Relaxed crystal structures

TiW2Al (Fm-3m), relaxed in PBE:
{"group": "Fm-3m", "cell": {"a": 6.311}, "sites": [["Al", "4a", 0, 0, 0], ["Ti", "4b", 0.5, 0.5, 0.5], ["W", "8c", 0.25, 0.25, 0.25]]}

W4ReSi3 (I4/mcm), relaxed in r2SCAN:
{"group": "I4/mcm", "cell": {"a": 9.604, "c": 4.902}, "sites": [["Re", "4b", 0, 0.5, 0.25], ["W", "16k", 0.0776, 0.223, 0], ["Si", "4a", 0, 0, 0.25], ["Si", "8h", 0.1655, 0.6655, 0]]}

ScW2 (Fd-3m), relaxed in PBE:
{"group": "Fd-3m", "origin": 2, "cell": {"a": 7.643}, "sites": [["Sc", "8a", 0.125, 0.125, 0.125], ["W", "16d", 0.5, 0.5, 0.5]]}

W3Al (Pm-3n), relaxed in PBE:
{"group": "Pm-3n", "cell": {"a": 4.999}, "sites": [["Al", "2a", 0, 0, 0], ["W", "6c", 0.25, 0, 0.5]]}

W3Tc (Pm-3n), relaxed in PBE:
{"group": "Pm-3n", "cell": {"a": 5.028}, "sites": [["Tc", "2a", 0, 0, 0], ["W", "6c", 0.25, 0, 0.5]]}

W4MoRe3 (P-4m2), relaxed in PBE:
{"group": "P-4m2", "cell": {"a": 5.023, "c": 5.015}, "sites": [["Re", "1a", 0, 0, 0], ["Mo", "1d", 0, 0, 0.5], ["Re", "2g", 0, 0.5, 0.7511], ["W", "4k", 0.2509, 0.5, 0.2508]]}
